Relaxed structures from a DFT study of HfI4 adsorbed on amorphous Si2N2O with 1.7 NH2, 3.4 OH and 3.4 NH per nm²

They can include metastable forms and reference structures, such as a clean host or a free molecule. Learned potentials proposed many of the starting structures, and made any amorphous part.

A slab (H24HfI4N38O18Si35), relaxed in r2SCAN+rVV10 with the first 43 atoms held:
120
Lattice="10.922 0 0 0.0679 10.7905 0 0 0 33" pbc="T T F"
H 0.708 9.594 5
H 10.115 7.177 5.79
N 0.896 10.101 5.853
H 7.609 5.787 5.981
H 4.85 7.588 6.139
H 3.106 3.447 6.18
H 0.412 4.178 6.151
H 6.426 8.573 6.28
H 3.903 5.499 6.486
H 7.761 3.693 6.649
O 9.733 1.228 6.785
H 4.053 0.94 6.923
N 7.094 8.241 6.956
Si 10.594 10.637 6.956
N 2.712 3.195 7.079
Si 4.576 6.609 7.206
Si 7.427 6.565 7.23
Si 10.137 7.73 7.165
N 9.49 9.339 7.226
N 7.232 0.273 7.261
Si 1.631 9.395 7.302
H 3.095 9.39 7.338
N 7.762 3.068 7.436
Si 1.142 3.917 7.402
H 6.286 0.528 7.525
Si 8.35 1.5 7.583
N 0.922 7.84 7.628
Si 3.59 1.934 7.909
Si 7.85 9.495 7.861
N 6.018 6.035 8.082
N 8.939 6.819 8.06
N 0.775 10.541 8.269
N 3.588 7.161 8.469
O 0.424 2.97 8.571
N 1.164 5.246 8.554
Si 1.85 6.815 8.665
O 4.874 2.335 8.835
O 2.588 1.441 9.069
Si 8.107 3.356 9.133
N 8.503 1.684 9.304
N 9.365 4.446 9.44
Si 9.002 6.091 9.548
Si 0.161 4.258 9.594
Si 1.461 0.434 9.608
N 7.661 9.643 9.606
Si 6.16 5.461 9.727
N 6.682 3.821 9.953
Si 7.774 0.518 10.235
Si 3.832 7.166 10.19
Si 5.584 2.543 10.287
O 10.339 6.608 10.284
N 2.103 7.253 10.347
O 2.455 10.028 10.266
N 7.518 6.303 10.387
O 4.778 5.858 10.491
N 0.446 1.037 10.893
N 6.26 1.069 10.915
O 4.396 8.355 11.15
Si 1.807 8.778 11.071
N 0.137 9.108 11.076
N 0.432 4.018 11.318
Si 7.961 9.206 11.324
O 4.683 3.279 11.419
Si 10.424 7.637 11.55
N 8.799 10.726 11.523
Si 10.465 10.612 11.684
Si 0.826 2.418 11.873
Si 7.995 6.409 12.033
N 8.824 7.909 11.965
N 2.462 2.228 12.35
Si 5.918 0.172 12.407
N 6.63 9.339 12.416
Si 3.66 3.388 12.624
Si 10.745 5.075 12.708
N 8.984 5.153 12.749
N 0.371 6.738 12.691
N 2.31 8.683 12.72
Si 3.987 8.964 12.668
N 4.305 10.696 12.739
O 3.182 4.808 13.171
O 10.892 2.149 13.255
N 6.87 6.457 13.293
O 10.698 10.478 13.311
Si 3.193 1.07 13.413
O 6.571 1.086 13.595
Si 6.458 8.105 13.728
Si 1.362 7.677 13.783
O 6.758 3.787 13.949
N 4.338 2.438 14.029
Si 7.747 5.096 14.02
N 4.786 8.23 13.962
N 0.6 4.563 14.142
Si 0.292 0.884 14.243
Si 6.119 2.382 14.434
N 1.979 0.664 14.513
Si 2.213 5.02 14.528
H 4.268 7.518 14.474
H 10.735 9.081 14.511
H 0.265 3.741 14.62
N 2.337 6.695 14.791
H 3.846 2.847 14.852
O 0.465 8.473 14.883
O 7.386 8.557 14.988
H 2.204 0.116 15.337
N 8.449 5.341 15.529
H 7.827 7.842 15.461
H 9.45 5.472 15.615
O 10.505 1.005 15.679
O 2.749 4.09 15.729
H 9.547 0.976 15.755
H 2.188 6.952 15.764
N 6.474 2.131 16.054
H 8.026 5.068 16.403
H 6.224 1.258 16.495
H 6.394 2.894 16.713
I 5.247 5.718 17.079
Hf 3.011 4.143 17.743
I 3.213 1.41 17.858
I 0.527 5.295 17.959
I 3.581 4.498 20.405

A slab (H24HfI4N38O18Si35), relaxed in r2SCAN+rVV10 with the first 43 atoms held:
120
Lattice="10.922 0 0 0.0679 10.7905 0 0 0 33" pbc="T T F"
H 0.708 9.594 5
H 10.115 7.177 5.79
N 0.896 10.101 5.853
H 7.609 5.787 5.981
H 4.85 7.588 6.139
H 3.106 3.447 6.18
H 0.412 4.178 6.151
H 6.426 8.573 6.28
H 3.903 5.499 6.486
H 7.761 3.693 6.649
O 9.733 1.228 6.785
H 4.053 0.94 6.923
N 7.094 8.241 6.956
Si 10.594 10.637 6.956
N 2.712 3.195 7.079
Si 4.576 6.609 7.206
Si 7.427 6.565 7.23
Si 10.137 7.73 7.165
N 9.49 9.339 7.226
N 7.232 0.273 7.261
Si 1.631 9.395 7.302
H 3.095 9.39 7.338
N 7.762 3.068 7.436
Si 1.142 3.917 7.402
H 6.286 0.528 7.525
Si 8.35 1.5 7.583
N 0.922 7.84 7.628
Si 3.59 1.934 7.909
Si 7.85 9.495 7.861
N 6.018 6.035 8.082
N 8.939 6.819 8.06
N 0.775 10.541 8.269
N 3.588 7.161 8.469
O 0.424 2.97 8.571
N 1.164 5.246 8.554
Si 1.85 6.815 8.665
O 4.874 2.335 8.835
O 2.588 1.441 9.069
Si 8.107 3.356 9.133
N 8.503 1.684 9.304
N 9.365 4.446 9.44
Si 9.002 6.091 9.548
Si 0.161 4.258 9.594
Si 1.46 0.438 9.607
N 7.66 9.644 9.606
Si 6.161 5.462 9.728
N 6.681 3.821 9.954
Si 7.774 0.519 10.236
Si 3.833 7.166 10.19
Si 5.584 2.542 10.286
O 10.342 6.601 10.283
N 2.104 7.253 10.348
O 2.457 10.033 10.261
N 7.518 6.303 10.388
O 4.779 5.859 10.492
N 0.446 1.044 10.889
N 6.261 1.069 10.918
N 0.135 9.107 11.046
O 4.394 8.358 11.148
Si 1.807 8.782 11.063
N 0.432 4.015 11.321
Si 7.96 9.207 11.324
O 4.675 3.272 11.414
Si 10.424 7.642 11.539
N 8.802 10.727 11.523
Si 10.47 10.609 11.667
Si 0.82 2.415 11.887
Si 7.994 6.41 12.037
N 8.825 7.91 11.959
Si 5.921 0.174 12.413
N 2.455 2.225 12.371
N 6.632 9.341 12.418
Si 3.66 3.381 12.624
Si 10.739 5.082 12.7
N 8.984 5.152 12.741
N 0.367 6.749 12.689
N 2.304 8.7 12.714
Si 3.985 8.966 12.667
N 4.307 10.698 12.748
O 3.187 4.808 13.16
O 10.898 2.137 13.277
N 6.881 6.46 13.307
O 10.736 10.458 13.28
Si 3.192 1.066 13.428
O 6.575 1.088 13.599
Si 6.46 8.109 13.733
Si 1.352 7.699 13.777
N 4.341 2.443 14.032
O 6.768 3.782 13.953
Si 7.761 5.091 14.03
N 4.785 8.226 13.957
N 0.601 4.575 14.131
Si 0.293 0.853 14.244
Si 6.126 2.382 14.445
N 1.989 0.657 14.545
Si 2.207 5.053 14.491
H 4.273 7.507 14.465
H 0.266 3.773 14.643
H 10.69 9.051 14.562
N 2.341 6.717 14.765
H 3.864 2.855 14.856
O 0.47 8.483 14.897
O 7.391 8.591 14.979
H 2.255 10.778 15.282
N 8.505 5.296 15.52
H 7.734 7.889 15.546
H 9.503 5.44 15.583
H 9.522 0.931 15.736
O 10.479 0.877 15.665
O 2.724 4.152 15.731
H 2.27 6.993 15.745
N 6.434 2.107 16.067
H 8.099 5.01 16.398
H 6.264 1.2 16.476
H 6.309 2.847 16.747
I 5.399 5.603 17.067
Hf 2.807 4.427 17.677
I 0.203 3.517 17.947
I 2.098 6.9 18.636
I 3.946 2.367 19.042

A slab (H24HfI4N38O18Si35), relaxed in r2SCAN+rVV10 with the first 43 atoms held:
120
Lattice="10.922 0 0 0.0679 10.7905 0 0 0 33" pbc="T T F"
H 0.708 9.594 5
H 10.115 7.177 5.79
N 0.896 10.101 5.853
H 7.609 5.787 5.981
H 4.85 7.588 6.139
H 3.106 3.447 6.18
H 0.412 4.178 6.151
H 6.426 8.573 6.28
H 3.903 5.499 6.486
H 7.761 3.693 6.649
O 9.733 1.228 6.785
H 4.053 0.94 6.923
N 7.094 8.241 6.956
Si 10.594 10.637 6.956
N 2.712 3.195 7.079
Si 4.576 6.609 7.206
Si 7.427 6.565 7.23
Si 10.137 7.73 7.165
N 9.49 9.339 7.226
N 7.232 0.273 7.261
Si 1.631 9.395 7.302
H 3.095 9.39 7.338
N 7.762 3.068 7.436
Si 1.142 3.917 7.402
H 6.286 0.528 7.525
Si 8.35 1.5 7.583
N 0.922 7.84 7.628
Si 3.59 1.934 7.909
Si 7.85 9.495 7.861
N 6.018 6.035 8.082
N 8.939 6.819 8.06
N 0.775 10.541 8.269
N 3.588 7.161 8.469
O 0.424 2.97 8.571
N 1.164 5.246 8.554
Si 1.85 6.815 8.665
O 4.874 2.335 8.835
O 2.588 1.441 9.069
Si 8.107 3.356 9.133
N 8.503 1.684 9.304
N 9.365 4.446 9.44
Si 9.002 6.091 9.548
Si 0.161 4.258 9.594
Si 1.464 0.437 9.607
N 7.644 9.668 9.613
Si 6.158 5.465 9.724
N 6.682 3.829 9.957
Si 3.834 7.176 10.19
Si 7.761 0.547 10.261
Si 5.551 2.576 10.305
O 10.339 6.59 10.293
N 2.105 7.249 10.347
O 2.458 10.032 10.269
N 7.516 6.321 10.37
O 4.795 5.889 10.499
N 0.444 1.046 10.88
N 6.266 1.122 10.99
N 0.133 9.1 11.007
Si 1.805 8.776 11.061
O 4.387 8.37 11.151
O 4.588 3.368 11.335
N 0.421 4 11.325
Si 7.959 9.225 11.32
Si 10.426 7.649 11.533
N 8.805 10.737 11.533
Si 10.478 10.603 11.644
Si 0.843 2.398 11.898
Si 7.997 6.439 12
N 8.826 7.926 11.956
N 2.461 2.221 12.381
N 6.638 9.338 12.425
Si 5.923 0.18 12.467
Si 3.683 3.37 12.66
Si 10.73 5.082 12.668
N 8.971 5.167 12.701
N 0.35 6.749 12.689
N 2.297 8.668 12.719
Si 3.97 8.978 12.667
N 4.315 10.683 12.773
O 3.143 4.79 13.195
O 10.793 10.393 13.236
O 10.918 2.086 13.295
N 6.857 6.448 13.261
Si 3.258 1.122 13.466
O 6.625 0.983 13.737
O 6.854 3.683 13.748
Si 6.435 8.091 13.701
Si 1.352 7.667 13.783
N 4.415 2.409 13.913
Si 7.697 5.054 13.895
N 4.77 8.215 13.956
N 0.501 4.565 14.135
Si 0.337 0.771 14.221
Si 6.06 2.39 14.337
H 0.264 3.635 14.448
H 4.254 7.474 14.426
N 2.027 0.626 14.541
Si 2.132 4.978 14.506
H 10.711 9.033 14.615
N 2.29 6.649 14.801
O 0.492 8.454 14.926
O 7.422 8.357 14.981
H 2.3 10.702 15.23
H 7.492 9.249 15.33
O 10.344 0.612 15.531
N 8.294 5.235 15.548
H 9.295 5.012 15.568
O 2.426 3.985 15.749
H 8.245 6.238 15.766
H 2.1 6.895 15.768
N 6.494 2.435 16.066
H 7.218 1.732 16.234
H 3.29 4.052 16.175
H 10.414 1.218 16.284
I 5.142 5.741 16.612
H 5.719 2.153 16.666
Hf 7.349 4.304 17.521
I 9.833 3.03 17.766
I 8.231 6.445 18.95
I 6.047 2.889 19.469

A slab (H24HfI4N38O18Si35), relaxed in r2SCAN+rVV10 with the first 43 atoms held:
120
Lattice="10.922 0 0 0.0679 10.7905 0 0 0 33" pbc="T T F"
H 0.708 9.594 5
H 10.115 7.177 5.79
N 0.896 10.101 5.853
H 7.609 5.787 5.981
H 4.85 7.588 6.139
H 3.106 3.447 6.18
H 0.412 4.178 6.151
H 6.426 8.573 6.28
H 3.903 5.499 6.486
H 7.761 3.693 6.649
O 9.733 1.228 6.785
H 4.053 0.94 6.923
N 7.094 8.241 6.956
Si 10.594 10.637 6.956
N 2.712 3.195 7.079
Si 4.576 6.609 7.206
Si 7.427 6.565 7.23
Si 10.137 7.73 7.165
N 9.49 9.339 7.226
N 7.232 0.273 7.261
Si 1.631 9.395 7.302
H 3.095 9.39 7.338
N 7.762 3.068 7.436
Si 1.142 3.917 7.402
H 6.286 0.528 7.525
Si 8.35 1.5 7.583
N 0.922 7.84 7.628
Si 3.59 1.934 7.909
Si 7.85 9.495 7.861
N 6.018 6.035 8.082
N 8.939 6.819 8.06
N 0.775 10.541 8.269
N 3.588 7.161 8.469
O 0.424 2.97 8.571
N 1.164 5.246 8.554
Si 1.85 6.815 8.665
O 4.874 2.335 8.835
O 2.588 1.441 9.069
Si 8.107 3.356 9.133
N 8.503 1.684 9.304
N 9.365 4.446 9.44
Si 9.002 6.091 9.548
Si 0.161 4.258 9.594
Si 1.454 0.439 9.609
N 7.643 9.66 9.615
Si 6.164 5.471 9.729
N 6.691 3.832 9.949
Si 3.837 7.183 10.188
Si 7.768 0.536 10.256
Si 5.583 2.565 10.277
O 10.334 6.606 10.299
N 2.105 7.258 10.348
O 2.442 10.038 10.283
N 7.523 6.306 10.395
O 4.795 5.893 10.497
N 0.404 1.028 10.873
N 6.284 1.129 10.989
O 4.406 8.378 11.135
Si 1.805 8.777 11.079
N 0.135 9.101 11.097
O 4.604 3.379 11.264
N 0.406 4.022 11.321
Si 7.95 9.216 11.338
N 8.792 10.73 11.536
Si 10.417 7.634 11.568
Si 10.454 10.604 11.695
Si 0.788 2.409 11.84
Si 7.992 6.408 12.044
N 8.815 7.912 11.975
N 2.427 2.232 12.226
Si 5.939 0.217 12.485
Si 3.612 3.405 12.493
N 6.644 9.374 12.457
Si 10.739 5.068 12.718
N 0.365 6.734 12.719
N 2.329 8.667 12.721
Si 4.006 8.988 12.654
N 4.318 10.71 12.718
N 8.98 5.147 12.767
O 3.115 4.843 13.019
O 10.887 2.147 13.246
Si 3.209 1.129 13.316
N 6.88 6.466 13.319
O 10.676 10.473 13.326
O 6.515 1.114 13.754
N 4.275 2.494 13.835
Si 1.389 7.67 13.789
Si 6.466 8.124 13.75
O 6.77 3.791 14.041
N 4.792 8.25 13.956
Si 7.758 5.108 14.052
Si 0.317 0.878 14.223
N 0.614 4.546 14.164
N 2.007 0.654 14.4
Si 5.904 2.474 14.402
Si 2.247 5.009 14.422
H 0.329 3.654 14.541
H 4.276 7.533 14.461
H 10.787 9.082 14.559
N 2.359 6.651 14.789
H 3.507 3.249 14.881
O 0.531 8.477 14.913
O 7.385 8.578 15.013
H 2.263 0.01 15.141
O 2.985 3.955 15.493
N 8.539 5.328 15.529
H 7.86 7.878 15.473
H 9.544 5.42 15.561
O 10.509 1.011 15.652
H 2.26 6.889 15.772
N 5.716 2.47 16.161
H 0.156 1.103 16.427
H 8.108 5.231 16.434
H 5.525 1.535 16.522
H 6.557 2.783 16.643
I 5.385 6.042 16.819
Hf 3.925 3.742 17.483
I 2.787 1.17 17.726
I 1.776 5.094 18.481
I 5.49 3.324 19.682
